Relaxed surfaces of NaBiO3 (R-3)

Miller indices refer to the conventional cell with roughly a = 5.6 Å, c = 15.8 Å. A slab's termination, or an adsorbate's site, needn't be the most stable one. Unless it was free, the lattice is the bulk crystal's, which may come from another functional.

A (0001) slab (6 Bi, 6 Na and 18 O atoms), relaxed in r2SCAN+rVV10:
30
Lattice="5.5706 0 0 -2.7853 4.8242 0 0 0 29.65" pbc="T T F"
Na 0 0 7.645
O 2.11 0.038 8.38
O 4.482 1.808 8.38
O 1.763 2.978 8.38
Bi 0 3.216 9.472
Bi 2.785 1.608 9.646
O 1.006 1.843 10.75
O -1.692 3.032 10.75
O 0.686 4.773 10.75
Na 0 0 11.771
Na 0 3.216 12.654
O 1.659 0.168 13.643
O 4.596 1.353 13.643
O 2.101 3.303 13.643
Bi 2.785 1.608 14.654
Bi 0 0 14.996
O 3.76 0.255 16.007
O 1.126 1.44 16.007
O 3.469 3.129 16.007
Na 0 3.216 16.996
Na 2.785 1.608 17.879
O -0.686 1.659 18.9
O 1.692 3.4 18.9
O -1.006 4.589 18.9
Bi 0 0 20.004
Bi 0 3.216 20.178
O 0.675 1.57 21.27
O -1.763 3.454 21.27
O 1.088 4.624 21.27
Na 2.785 1.608 22.005

A (0001) slab (8 Bi, 8 Na and 24 O atoms), relaxed in r2SCAN+rVV10 with the first 12 atoms held:
40
Lattice="5.5706 0 0 -2.7853 4.8242 0 0 0 34.8839" pbc="T T F"
Bi 2.785 1.608 14.658
Bi 0 0 14.992
O 3.764 0.256 16.009
O 1.126 1.437 16.009
O 3.467 3.131 16.009
Na 0 3.216 17.006
Na 2.785 1.608 17.878
O -0.681 1.693 18.875
O 1.66 3.388 18.875
O -0.978 4.568 18.875
Bi 0 0 19.892
Bi 0 3.216 20.225
Na 0 0 7.645
O 2.11 0.038 8.379
O 4.482 1.808 8.379
O 1.764 2.978 8.379
Bi 0 3.216 9.471
Bi 2.785 1.608 9.645
O 1.006 1.843 10.749
O -1.692 3.032 10.749
O 0.686 4.773 10.749
Na 0 0 11.77
Na 0 3.216 12.654
O 1.66 0.169 13.642
O 4.594 1.353 13.642
O 2.102 3.302 13.642
O 0.684 1.522 21.241
O -1.809 3.471 21.241
O 1.125 4.655 21.241
Na 2.785 1.608 22.23
Na 0 0 23.114
O 2.099 0.051 24.135
O 4.477 1.792 24.135
O 1.78 2.981 24.135
Bi 0 3.216 25.239
Bi 2.785 1.608 25.413
O 1.022 1.846 26.505
O -1.697 3.016 26.505
O 0.675 4.786 26.505
Na 0 0 27.239
